Relaxed structures: P-3m1 Mg3Sb2(0001) on P-3m1 CaMg2N2(0001)

4 cells of Mg3Sb2(0001) on 7 of CaMg2N2(0001), with [1-210] along [5-4-10]; the film is strained by +2.2% and +2.2% in the plane and −1.2% along its normal. The learned potential PET-MAD placed the film on the substrate, for up to three pairs of terminations. DFT then relaxed up to 6 Å on each side of the interface, with the rest of the substrate held and the rest of the film rigid, and the same atoms of each slab alone.

The interface (21 Ca, 90 Mg, 42 N and 32 Sb atoms), relaxed in r2SCAN+rVV10:
185
Lattice="-1.7616 9.1534 0 -7.0463 -6.1023 0 0 0 60.48" pbc="T T F"
Mg -7.046 -2.032 7.856
Mg -3.523 -2.032 7.856
Mg -5.285 1.019 7.856
Mg -1.761 1.019 7.856
Mg -7.046 4.07 7.856
Mg -3.523 4.07 7.856
Mg -1.761 7.121 7.856
N -7.046 -4.067 8.447
N -5.284 -1.016 8.447
N -1.761 -1.016 8.447
N -7.046 2.035 8.447
N -3.522 2.035 8.447
N -5.284 5.086 8.447
N -1.761 5.086 8.447
Ca -5.278 -3.047 10.049
Ca -7.04 0.004 10.049
Ca -3.516 0.004 10.049
Ca -8.801 3.055 10.049
Ca -5.278 3.055 10.049
Ca -1.755 3.055 10.049
Ca -3.516 6.106 10.049
N -7.045 -2.035 11.675
N -3.522 -2.034 11.675
N -5.284 1.017 11.675
N -1.761 1.017 11.675
N -7.045 4.068 11.675
N -3.522 4.068 11.675
N -1.761 7.119 11.675
Mg -7.046 -4.068 12.22
Mg -5.284 -1.017 12.22
Mg -1.761 -1.017 12.22
Mg -7.046 2.034 12.22
Mg -3.522 2.034 12.22
Mg -5.284 5.085 12.22
Mg -1.761 5.085 12.22
Mg -7.046 -2.034 13.909
Mg -3.523 -2.034 13.909
Mg -5.285 1.017 13.909
Mg -1.762 1.017 13.909
Mg -7.046 4.068 13.909
Mg -3.523 4.068 13.909
Mg -1.762 7.119 13.909
N -7.046 -4.068 14.468
N -5.285 -1.017 14.468
N -1.762 -1.017 14.468
N -7.046 2.034 14.468
N -3.523 2.034 14.468
N -5.285 5.085 14.468
N -1.762 5.085 14.468
Ca -5.285 -3.051 16.084
Ca -7.046 0 16.084
Ca -3.523 0 16.084
Ca 0 0 16.084
Ca -5.285 3.051 16.084
Ca -1.762 3.051 16.084
Ca -3.523 6.102 16.084
N -7.046 -2.034 17.701
N -3.523 -2.034 17.701
N -5.285 1.017 17.701
N -1.762 1.017 17.701
N -7.046 4.068 17.701
N -3.523 4.068 17.701
N -1.762 7.119 17.701
Mg -7.046 -4.068 18.259
Mg -5.285 -1.017 18.259
Mg -1.762 -1.017 18.259
Mg -7.046 2.034 18.259
Mg -3.523 2.034 18.259
Mg -5.285 5.085 18.259
Mg -1.762 5.085 18.259
Mg -7.047 -2.044 19.954
Mg -3.524 -2.029 19.958
Mg -5.285 1.017 19.964
Mg -1.753 1.021 19.954
Mg -7.054 4.073 19.954
Mg -3.528 4.063 19.957
Mg -1.756 7.117 19.957
N -5.294 -1.028 20.515
N -1.75 -0.994 20.483
N -7.051 2.047 20.516
N -3.509 2.031 20.516
N -5.311 5.082 20.483
N -1.746 5.063 20.484
N -7.046 -4.069 20.591
Ca -7.034 0.004 22.116
Ca -3.534 0.006 22.116
Ca -5.285 3.037 22.118
Ca -3.523 6.1 22.054
Ca -5.238 -3.016 22.153
Ca -1.817 3.071 22.153
Ca -1.752 9.092 22.152
N -3.491 -2.065 23.477
N -5.285 1.014 23.542
N -3.514 4.109 23.483
N -1.803 7.103 23.482
N -6.999 -1.951 24.203
N -1.86 1.009 24.204
N -6.992 3.981 24.202
Mg -1.782 -1.156 24.34
Mg -5.156 5.136 24.342
Mg -1.868 5.168 24.343
Mg -5.028 -0.929 24.364
Mg -7.095 1.762 24.367
Mg -3.731 2.207 24.368
Mg -7.046 -4.074 24.592
Mg -6.828 -1.642 26.3
Mg -2.217 0.998 26.303
Mg -6.801 3.677 26.298
Sb -3.888 -1.203 27.163
Sb -7.889 0.899 27.178
Sb -4.087 3.295 27.172
Mg -3.529 6.082 27.574
Sb -7.037 -4.079 27.664
Mg -5.295 0.994 28.724
Mg -4.662 -3.332 29.201
Mg -0.554 -0.405 29.199
Mg -1.81 3.745 29.182
Sb -3.51 6.124 30.621
Sb -6.197 -1.456 30.771
Sb -2.644 1.491 30.775
Sb -6.979 3.099 30.773
Mg -7.036 -4.046 31.705
Mg -3.513 -0.995 31.705
Mg -7.917 0.53 31.705
Mg -4.394 3.581 31.705
Mg -6.154 -1.501 33.644
Mg -2.631 1.55 33.644
Mg -7.035 3.075 33.644
Mg -3.512 6.127 33.644
Sb -7.036 -4.045 34.61
Sb -3.513 -0.994 34.61
Sb -7.917 0.532 34.61
Sb -4.394 3.583 34.61
Mg -4.394 -3.538 36.232
Mg -0.87 -0.487 36.232
Mg -5.274 1.039 36.232
Mg -1.751 4.09 36.232
Sb -6.154 -1.503 37.853
Sb -2.631 1.548 37.853
Sb -7.035 3.073 37.853
Sb -3.512 6.124 37.853
Mg -7.036 -4.046 38.819
Mg -3.513 -0.995 38.819
Mg -7.917 0.53 38.819
Mg -4.394 3.581 38.819
Mg -6.154 -1.501 40.758
Mg -2.631 1.55 40.758
Mg -7.035 3.075 40.758
Mg -3.512 6.127 40.758
Sb -7.036 -4.045 41.724
Sb -3.513 -0.994 41.724
Sb -7.917 0.532 41.724
Sb -4.394 3.583 41.724
Mg -4.394 -3.538 43.346
Mg -0.87 -0.487 43.346
Mg -5.274 1.039 43.346
Mg -1.751 4.09 43.346
Sb -6.154 -1.503 44.967
Sb -2.631 1.548 44.967
Sb -7.035 3.073 44.967
Sb -3.512 6.124 44.967
Mg -7.036 -4.046 45.934
Mg -3.513 -0.995 45.934
Mg -7.917 0.53 45.934
Mg -4.394 3.581 45.934
Mg -6.154 -1.501 47.873
Mg -2.631 1.55 47.873
Mg -7.035 3.075 47.873
Mg -3.512 6.127 47.873
Sb -7.034 -4.045 48.837
Sb -3.51 -0.994 48.837
Sb -7.915 0.532 48.837
Sb -4.391 3.583 48.837
Mg -4.389 -3.529 50.389
Mg -0.866 -0.477 50.389
Mg -5.27 1.048 50.389
Mg -1.747 4.099 50.389
Sb -6.152 -1.503 52.121
Sb -2.628 1.548 52.121
Sb -7.032 3.073 52.121
Sb -3.509 6.125 52.121
Mg -7.035 -4.047 52.73
Mg -3.512 -0.996 52.73
Mg -7.916 0.53 52.73
Mg -4.393 3.581 52.73

The strained slab of P-3m1 Mg3Sb2(0001) alone (48 Mg and 32 Sb atoms), relaxed in r2SCAN+rVV10:
80
Lattice="-1.7616 9.1534 0 -7.0463 -6.1023 0 0 0 40.32" pbc="T T F"
Mg -6.178 -1.548 7.175
Mg -2.653 1.503 7.163
Mg -7.058 3.026 7.167
Mg -3.538 6.079 7.157
Sb -7.06 -4.098 7.742
Sb -3.536 -1.044 7.742
Sb -7.945 0.48 7.742
Sb -4.417 3.532 7.741
Mg -4.401 -3.571 9.501
Mg -0.881 -0.52 9.496
Mg -5.279 1.01 9.504
Mg -1.764 4.061 9.499
Sb -6.162 -1.524 11.111
Sb -2.638 1.527 11.112
Sb -7.042 3.052 11.111
Sb -3.52 6.104 11.112
Mg -7.045 -4.073 12.07
Mg -3.522 -1.022 12.07
Mg -7.926 0.504 12.07
Mg -4.402 3.555 12.07
Mg -6.163 -1.528 14.01
Mg -2.64 1.523 14.01
Mg -7.043 3.049 14.01
Mg -3.52 6.1 14.01
Sb -7.045 -4.071 14.975
Sb -3.521 -1.02 14.975
Sb -7.925 0.506 14.975
Sb -4.402 3.557 14.975
Mg -4.402 -3.564 16.598
Mg -0.879 -0.513 16.598
Mg -5.283 1.012 16.598
Mg -1.76 4.064 16.598
Sb -6.163 -1.53 18.219
Sb -2.64 1.521 18.219
Sb -7.044 3.047 18.219
Sb -3.521 6.098 18.219
Mg -7.045 -4.073 19.185
Mg -3.522 -1.022 19.185
Mg -7.926 0.504 19.185
Mg -4.402 3.555 19.185
Mg -6.163 -1.528 21.124
Mg -2.64 1.523 21.124
Mg -7.043 3.049 21.124
Mg -3.52 6.1 21.124
Sb -7.045 -4.071 22.09
Sb -3.521 -1.02 22.09
Sb -7.925 0.506 22.09
Sb -4.402 3.557 22.09
Mg -4.402 -3.564 23.712
Mg -0.879 -0.513 23.712
Mg -5.283 1.012 23.712
Mg -1.76 4.064 23.712
Sb -6.163 -1.53 25.333
Sb -2.64 1.521 25.333
Sb -7.044 3.047 25.333
Sb -3.521 6.098 25.333
Mg -7.045 -4.073 26.299
Mg -3.522 -1.022 26.299
Mg -7.926 0.504 26.299
Mg -4.402 3.555 26.299
Mg -6.163 -1.528 28.238
Mg -2.64 1.523 28.238
Mg -7.043 3.049 28.238
Mg -3.52 6.1 28.238
Sb -7.042 -4.071 29.203
Sb -3.519 -1.02 29.203
Sb -7.923 0.505 29.203
Sb -4.4 3.557 29.203
Mg -4.398 -3.555 30.754
Mg -0.875 -0.504 30.754
Mg -5.279 1.022 30.754
Mg -1.756 4.073 30.754
Sb -6.16 -1.53 32.487
Sb -2.637 1.521 32.487
Sb -7.041 3.047 32.487
Sb -3.518 6.098 32.487
Mg -7.044 -4.074 33.095
Mg -3.521 -1.022 33.095
Mg -7.925 0.503 33.095
Mg -4.402 3.554 33.095
